Relaxed point defects in NSe (C2/c)

Each is one defect in a periodic cell, named by the atoms that it adds and removes. Nearby atoms may have rearranged, and its site needn't be the most stable one. Unless it was free, the lattice is the bulk crystal's, which may come from another functional.

One interstitial H atom (HN24Se24, charge +1), loosely relaxed in r2SCAN+rVV10:
49
Lattice="0 9.726 0 6.46 4.863 -6.117 -8.045 0 -6.2143" pbc="T T T"
H -2.65 10.103 -11.005
N 0.02 12.548 -10.903
N -1.852 4.851 -10.827
N -1.934 10.712 -10.598
Se -0.856 13.622 -9.716
Se 1.889 6.851 -9.412
Se -2.885 11.872 -9.431
Se -1.96 7.641 -9.009
Se 1.051 10.759 -8.785
Se -3.992 5.797 -8.735
N -5.631 1.853 -8.072
N -0.905 6.637 -7.971
N -2.773 8.729 -7.84
N -2.933 4.79 -7.691
N 3.993 11.748 -7.677
N 0.042 11.774 -7.69
N 2.031 13.754 -7.737
N 2.009 9.795 -7.62
N -4.811 6.839 -7.529
Se -6.503 0.988 -6.766
Se -1.815 5.777 -6.674
Se -3.668 7.839 -6.577
Se 1.012 12.819 -6.601
Se 2.978 10.822 -6.512
Se 2.207 6.699 -5.757
Se -7.49 6.764 -5.837
Se -2.755 1.751 -5.659
Se -4.652 3.822 -5.66
Se 0.204 8.665 -5.722
Se 5.109 13.632 -5.674
N -1.664 2.783 -4.687
N -3.545 4.827 -4.662
N 3.217 7.739 -4.702
N 1.259 5.717 -4.601
N 1.214 9.666 -4.622
N -0.736 7.707 -4.522
N -3.716 0.888 -4.423
N -5.592 2.976 -4.385
N 4.176 12.745 -4.381
Se -2.549 3.848 -3.534
Se 0.298 6.711 -3.457
Se 2.241 8.68 -3.524
Se 1.329 2.826 -2.907
Se -3.441 7.863 -2.713
Se -0.644 0.956 -2.613
N 0.525 3.918 -1.742
N 0.39 9.712 -1.497
N -1.497 1.998 -1.42
Se -0.378 3.025 -0.482

One interstitial H atom (HN24Se24, charge -1), loosely relaxed in r2SCAN+rVV10:
49
Lattice="0 9.726 0 6.46 4.863 -6.117 -8.045 0 -6.2143" pbc="T T T"
H -2.662 10.147 -11.025
N -1.914 4.968 -10.819
N 0.191 12.43 -10.845
N 0.79 7.836 -10.459
N -1.916 10.655 -10.537
Se -0.79 13.635 -9.947
Se -2.824 11.946 -9.481
Se 1.852 6.841 -9.419
Se -1.993 7.58 -9.017
Se -3.995 5.756 -8.681
Se 0.977 10.743 -8.733
N -5.633 1.832 -8.018
N -0.916 6.645 -7.933
N -2.804 8.71 -7.878
N 3.99 11.698 -7.857
N 2.037 13.719 -7.791
N -2.949 4.779 -7.599
N 2.007 9.786 -7.608
N 0.047 11.736 -7.557
N -4.848 6.83 -7.511
Se -6.604 0.95 -6.783
Se -1.816 5.784 -6.635
Se -3.717 7.882 -6.588
Se 3.073 10.812 -6.587
Se 1.073 12.816 -6.586
Se -7.155 6.4 -5.798
Se 0.288 8.593 -5.765
Se -2.836 1.827 -5.711
Se 2.379 6.572 -5.663
Se -4.776 3.88 -5.616
Se 4.803 4.156 -5.592
N -1.725 2.84 -4.727
N 3.314 7.734 -4.658
N 1.272 9.655 -4.672
N -3.641 4.86 -4.62
N -3.743 0.915 -4.455
N 1.367 5.698 -4.474
N -0.658 7.696 -4.504
N 4.062 12.875 -4.201
Se -2.603 3.868 -3.542
Se 2.302 8.717 -3.547
Se 0.376 6.748 -3.401
Se 1.425 2.855 -2.892
Se -3.527 7.79 -2.815
Se -0.645 1.009 -2.717
N 0.555 3.936 -1.752
N 0.305 9.726 -1.576
N -1.537 2.061 -1.539
Se -0.428 3.048 -0.546

One interstitial H atom (HN24Se24, charge -3), loosely relaxed in r2SCAN+rVV10:
49
Lattice="0 9.726 0 6.46 4.863 -6.117 -8.045 0 -6.2143" pbc="T T T"
Se -1.125 11.518 -11.875
N -0.03 12.574 -10.863
N -1.961 4.982 -10.798
N -2.079 10.69 -10.562
N 0.792 7.847 -10.356
Se -0.924 13.67 -9.771
Se 1.962 6.785 -9.545
Se -2.943 11.814 -9.482
Se -1.904 7.752 -8.888
Se 1.005 10.745 -8.819
Se -3.931 5.863 -8.707
N -5.712 1.881 -8.059
N -0.909 6.742 -7.799
N 4.007 11.638 -7.822
N 2.091 13.699 -7.802
N -2.792 8.827 -7.736
N 1.961 9.774 -7.65
N -2.944 4.871 -7.589
N -4.849 6.904 -7.552
N 0.054 11.758 -7.637
Se -6.585 1 -6.75
Se -3.786 7.923 -6.551
Se 3.03 10.744 -6.593
Se 1.087 12.798 -6.624
Se -1.866 5.86 -6.546
Se -2.501 11.363 -5.762
Se 0.162 8.717 -5.729
H -1.394 10.238 -5.684
Se -4.886 3.923 -5.642
Se 2.541 6.346 -5.634
Se 4.862 13.787 -5.568
N -1.552 2.834 -4.735
N 3.405 7.669 -4.678
N 1.273 9.733 -4.655
N -3.681 4.912 -4.597
N -3.561 0.825 -4.491
N 1.429 5.652 -4.36
N -0.688 7.781 -4.376
N 4.022 12.843 -4.265
Se -2.566 3.866 -3.68
Se 2.381 8.728 -3.67
Se 0.441 6.8 -3.399
Se 1.266 2.813 -2.928
Se -3.437 7.774 -2.807
Se -0.689 0.934 -2.625
N 0.385 3.911 -1.816
N 0.338 9.708 -1.488
N -1.6 1.965 -1.443
Se -0.519 3.065 -0.53

One interstitial H atom (HN24Se24, charge -2, atomic moments summing to 0.7 μB), loosely relaxed in r2SCAN+rVV10:
49
Lattice="0 9.726 0 6.46 4.863 -6.117 -8.045 0 -6.2143" pbc="T T T"
N 0.075 12.661 -10.957
N -1.908 4.896 -10.916
N -1.904 10.677 -10.684
Se -0.869 13.674 -9.807
Se -2.806 11.75 -9.555
Se 1.99 6.918 -9.497
Se -1.819 7.746 -9.113
Se -3.852 5.919 -8.841
Se 0.774 10.628 -8.642
N -0.76 6.689 -8.139
N -5.602 1.935 -8.02
N -2.664 8.896 -8.038
N 3.86 11.697 -7.858
N 1.83 13.734 -7.886
N -2.856 4.88 -7.783
N -4.761 7.034 -7.759
N 1.902 9.727 -7.584
N -0.142 11.722 -7.553
Se -1.606 5.781 -6.817
Se -3.701 8.117 -6.767
Se -6.453 1.046 -6.709
Se 2.952 10.793 -6.569
Se 0.857 12.91 -6.632
Se -7.416 6.696 -5.796
Se -4.745 4.053 -5.702
Se 1.977 6.702 -5.748
Se 5.085 13.574 -5.719
Se 0.002 8.785 -5.585
Se -2.394 11.156 -5.612
N -3.322 4.91 -4.785
N 3.104 7.713 -4.777
N -1.429 2.753 -4.662
N 1.18 9.734 -4.61
N 1.101 5.778 -4.467
N 4.178 12.685 -4.441
N -3.495 0.866 -4.272
N -5.517 3.194 -4.275
N -0.827 7.868 -4.269
H -3.682 5.684 -4.213
Se -2.366 3.793 -3.621
Se 2.263 8.736 -3.573
Se 0.266 6.847 -3.299
Se 1.352 2.891 -2.845
Se -3.623 7.832 -2.818
Se -0.578 0.987 -2.572
N 0.504 3.962 -1.678
N 0.48 9.759 -1.475
N -1.471 1.998 -1.38
Se -0.403 3.06 -0.423

One interstitial H atom (HN24Se24, atomic moments summing to 0.7 μB), loosely relaxed in r2SCAN+rVV10:
49
Lattice="0 9.726 0 6.46 4.863 -6.117 -8.045 0 -6.2143" pbc="T T T"
H -2.636 10.09 -10.957
N -1.883 4.892 -10.837
N 0.115 12.462 -10.83
N -1.902 10.645 -10.511
Se -0.826 13.627 -9.824
Se 1.88 6.837 -9.435
Se -2.857 11.895 -9.45
Se -1.953 7.637 -8.998
Se -3.962 5.795 -8.73
Se 0.99 10.711 -8.735
N -5.641 1.85 -8.036
N -0.901 6.667 -7.925
N -2.785 8.737 -7.85
N 3.976 11.708 -7.823
N 2.005 13.711 -7.803
N -2.932 4.803 -7.648
N -4.824 6.847 -7.552
N 2.016 9.768 -7.599
N 0.038 11.715 -7.584
Se -6.572 0.985 -6.765
Se -1.819 5.797 -6.646
Se -3.702 7.864 -6.591
Se 3.05 10.813 -6.567
Se 1.051 12.803 -6.595
Se -7.282 6.518 -5.788
Se -2.782 1.805 -5.698
Se -4.699 3.839 -5.661
Se 2.24 6.667 -5.705
Se 0.245 8.642 -5.721
Se 4.97 13.719 -5.665
N -1.697 2.834 -4.714
N -3.606 4.844 -4.65
N 3.251 7.737 -4.678
N 1.256 9.672 -4.644
N -3.716 0.902 -4.465
N 1.287 5.724 -4.523
N -0.701 7.721 -4.495
N -5.621 2.961 -4.389
N 4.124 12.791 -4.302
Se -2.586 3.869 -3.54
Se 2.272 8.709 -3.522
Se 0.329 6.751 -3.401
Se 1.388 2.856 -2.903
Se -3.536 7.783 -2.806
Se -0.646 1.012 -2.672
N 0.549 3.946 -1.757
N -1.525 2.071 -1.504
N 0.336 9.744 -1.542
Se -0.406 3.06 -0.529
